Relaxed structures: PdBiS

In PdBiS, one S atom in 8 was replaced by Cl, Br or I. All runs used one cell of 24 atoms, in which the atoms and the lattice relaxed.

PdBiS (P213), relaxed in r2SCAN:
{"group": "P2_13", "cell": {"a": 6.347}, "sites": [["Bi", "4a", 0.1234, 0.1234, 0.1234], ["Pd", "4a", 0.2318, 0.2682, 0.7318], ["S", "4a", 0.137, 0.637, 0.863]]}

PdBiS (P213), relaxed in PBEsol:
{"group": "P2_13", "cell": {"a": 6.268}, "sites": [["Bi", "4a", 0.1186, 0.1186, 0.1186], ["Pd", "4a", 0.226, 0.274, 0.726], ["S", "4a", 0.1372, 0.6372, 0.8628]]}

PdBiS (P213), relaxed in HSE06:
{"group": "P2_13", "cell": {"a": 6.315}, "sites": [["Bi", "4a", 0.123, 0.123, 0.123], ["Pd", "4a", 0.2305, 0.2695, 0.7305], ["S", "4a", 0.1378, 0.6378, 0.8622]]}

PdBiS (P213), relaxed in HSE12:
{"group": "P2_13", "cell": {"a": 6.308}, "sites": [["Bi", "4a", 0.1236, 0.1236, 0.1236], ["Pd", "4a", 0.2312, 0.2688, 0.7312], ["S", "4a", 0.138, 0.638, 0.862]]}

Cl substituting for S in PdBiS (P213), 1 in 8, relaxed in r2SCAN:
{"group": "R3", "cell": {"a": 9.064, "c": 21.842}, "sites": [["Bi", "3a", 0, 0, 0.4356], ["Bi", "3a", 0, 0, 0.9499], ["Bi", "9b", 0.0024, 0.2513, 0.1864], ["Bi", "9b", 0.0854, 0.4151, 0.3532], ["Cl", "3a", 0, 0, 0.824], ["Pd", "3a", 0, 0, 0.1156], ["Pd", "3a", 0, 0, 0.6159], ["Pd", "9b", 0.1473, 0.8128, 0.4604], ["Pd", "9b", 0.1564, 0.8103, 0.9606], ["S", "3a", 0, 0, 0.3157], ["S", "9b", 0.0907, 0.6821, 0.2265], ["S", "9b", 0.0939, 0.6865, 0.7273]]}

Cl substituting for S in PdBiS (P213), 1 in 8, relaxed in PBEsol:
{"group": "R3", "cell": {"a": 8.957, "c": 21.511}, "sites": [["Bi", "3a", 0, 0, 0.4386], ["Bi", "3a", 0, 0, 0.9548], ["Bi", "9b", 0.0858, 0.4152, 0.852], ["Bi", "9b", 0.0882, 0.4119, 0.3521], ["Cl", "3a", 0, 0, 0.8249], ["Pd", "3a", 0, 0, 0.1115], ["Pd", "3a", 0, 0, 0.6127], ["Pd", "9b", 0.1451, 0.8053, 0.4615], ["Pd", "9b", 0.1523, 0.8014, 0.9613], ["S", "3a", 0, 0, 0.316], ["S", "9b", 0.0911, 0.6825, 0.2265], ["S", "9b", 0.0922, 0.6867, 0.7272]]}

Cl substituting for S in PdBiS (P213), 1 in 8, relaxed in HSE06:
{"group": "R3", "cell": {"a": 9.03, "c": 21.701}, "sites": [["Bi", "3a", 0, 0, 0.4359], ["Bi", "3a", 0, 0, 0.952], ["Bi", "9b", 0.0025, 0.2509, 0.1862], ["Bi", "9b", 0.0856, 0.4147, 0.3528], ["Cl", "3a", 0, 0, 0.8258], ["Pd", "3a", 0, 0, 0.1145], ["Pd", "3a", 0, 0, 0.6149], ["Pd", "9b", 0.1471, 0.8109, 0.4605], ["Pd", "9b", 0.1553, 0.8077, 0.9608], ["S", "3a", 0, 0, 0.3162], ["S", "9b", 0.0913, 0.683, 0.2262], ["S", "9b", 0.0946, 0.688, 0.727]]}

Br substituting for S in PdBiS (P213), 1 in 8, relaxed in r2SCAN:
{"group": "R3", "cell": {"a": 9.097, "c": 21.862}, "sites": [["Bi", "3a", 0, 0, 0.4345], ["Bi", "3a", 0, 0, 0.954], ["Bi", "9b", 0.0049, 0.2519, 0.1867], ["Bi", "9b", 0.0849, 0.4143, 0.3527], ["Br", "3a", 0, 0, 0.8222], ["Pd", "3a", 0, 0, 0.1158], ["Pd", "3a", 0, 0, 0.616], ["Pd", "9b", 0.0015, 0.5197, 0.1268], ["Pd", "9b", 0.1566, 0.8101, 0.9606], ["S", "3a", 0, 0, 0.3149], ["S", "9b", 0.0902, 0.6812, 0.2269], ["S", "9b", 0.0941, 0.6873, 0.7273]]}

Br substituting for S in PdBiS (P213), 1 in 8, relaxed in PBEsol:
{"group": "R3", "cell": {"a": 8.994, "c": 21.516}, "sites": [["Bi", "3a", 0, 0, 0.437], ["Bi", "3a", 0, 0, 0.9586], ["Bi", "9b", 0.085, 0.4172, 0.8523], ["Bi", "9b", 0.0875, 0.4112, 0.3516], ["Br", "3a", 0, 0, 0.823], ["Pd", "3a", 0, 0, 0.1115], ["Pd", "3a", 0, 0, 0.6131], ["Pd", "9b", 0.1443, 0.8082, 0.4612], ["Pd", "9b", 0.1523, 0.8013, 0.9613], ["S", "3a", 0, 0, 0.3148], ["S", "9b", 0.0908, 0.6815, 0.227], ["S", "9b", 0.092, 0.6872, 0.7273]]}

Br substituting for S in PdBiS (P213), 1 in 8, relaxed in HSE06:
{"group": "R3", "cell": {"a": 9.061, "c": 21.721}, "sites": [["Bi", "3a", 0, 0, 0.4348], ["Bi", "3a", 0, 0, 0.956], ["Bi", "9b", 0.0048, 0.2515, 0.1866], ["Bi", "9b", 0.0851, 0.414, 0.3523], ["Br", "3a", 0, 0, 0.8234], ["Pd", "3a", 0, 0, 0.1146], ["Pd", "3a", 0, 0, 0.6151], ["Pd", "9b", 0.1467, 0.8132, 0.4603], ["Pd", "9b", 0.1554, 0.8076, 0.9608], ["S", "3a", 0, 0, 0.3153], ["S", "9b", 0.0909, 0.682, 0.2266], ["S", "9b", 0.0947, 0.6886, 0.727]]}

I substituting for S in PdBiS (P213), 1 in 8, relaxed in r2SCAN:
{"group": "R3", "cell": {"a": 9.143, "c": 21.931}, "sites": [["Bi", "3a", 0, 0, 0.4332], ["Bi", "3a", 0, 0, 0.9588], ["Bi", "9b", 0.0085, 0.2523, 0.1872], ["Bi", "9b", 0.0839, 0.4131, 0.3518], ["I", "3a", 0, 0, 0.8206], ["Pd", "3a", 0, 0, 0.1159], ["Pd", "3a", 0, 0, 0.6161], ["Pd", "9b", 0.0041, 0.5191, 0.1264], ["Pd", "9b", 0.1568, 0.8098, 0.9606], ["S", "3a", 0, 0, 0.3141], ["S", "9b", 0.0896, 0.6796, 0.2273], ["S", "9b", 0.094, 0.688, 0.7271]]}

I substituting for S in PdBiS (P213), 1 in 8, relaxed in PBEsol:
{"group": "R3", "cell": {"a": 9.041, "c": 21.574}, "sites": [["Bi", "3a", 0, 0, 0.435], ["Bi", "3a", 0, 0, 0.9627], ["Bi", "9b", 0.0031, 0.2491, 0.1863], ["Bi", "9b", 0.0863, 0.41, 0.3508], ["I", "3a", 0, 0, 0.8214], ["Pd", "3a", 0, 0, 0.1118], ["Pd", "3a", 0, 0, 0.6134], ["Pd", "9b", 0.0011, 0.5226, 0.1275], ["Pd", "9b", 0.1522, 0.8013, 0.9613], ["S", "3a", 0, 0, 0.3134], ["S", "9b", 0.0903, 0.6797, 0.2277], ["S", "9b", 0.0917, 0.6876, 0.7272]]}

I substituting for S in PdBiS (P213), 1 in 8, relaxed in HSE06:
{"group": "R3", "cell": {"a": 9.104, "c": 21.794}, "sites": [["Bi", "3a", 0, 0, 0.4332], ["Bi", "3a", 0, 0, 0.9604], ["Bi", "9b", 0.0084, 0.252, 0.1872], ["Bi", "9b", 0.0842, 0.413, 0.3516], ["I", "3a", 0, 0, 0.8212], ["Pd", "3a", 0, 0, 0.1149], ["Pd", "3a", 0, 0, 0.6153], ["Pd", "9b", 0.0028, 0.5197, 0.1267], ["Pd", "9b", 0.1555, 0.8075, 0.9609], ["S", "3a", 0, 0, 0.3142], ["S", "9b", 0.0902, 0.6804, 0.2272], ["S", "9b", 0.0949, 0.6893, 0.7268]]}

I substituting for S in PdBiS (P213), 1 in 8, relaxed in HSE12:
{"group": "R3", "cell": {"a": 9.093, "c": 21.781}, "sites": [["Bi", "3a", 0, 0, 0.4329], ["Bi", "3a", 0, 0, 0.9601], ["Bi", "9b", 0.0091, 0.2524, 0.1874], ["Bi", "9b", 0.0839, 0.4133, 0.3516], ["I", "3a", 0, 0, 0.8211], ["Pd", "3a", 0, 0, 0.1153], ["Pd", "3a", 0, 0, 0.6155], ["Pd", "9b", 0.003, 0.5193, 0.1266], ["Pd", "9b", 0.1558, 0.8081, 0.9608], ["S", "3a", 0, 0, 0.3144], ["S", "9b", 0.0902, 0.6806, 0.2271], ["S", "9b", 0.0954, 0.6897, 0.7267]]}
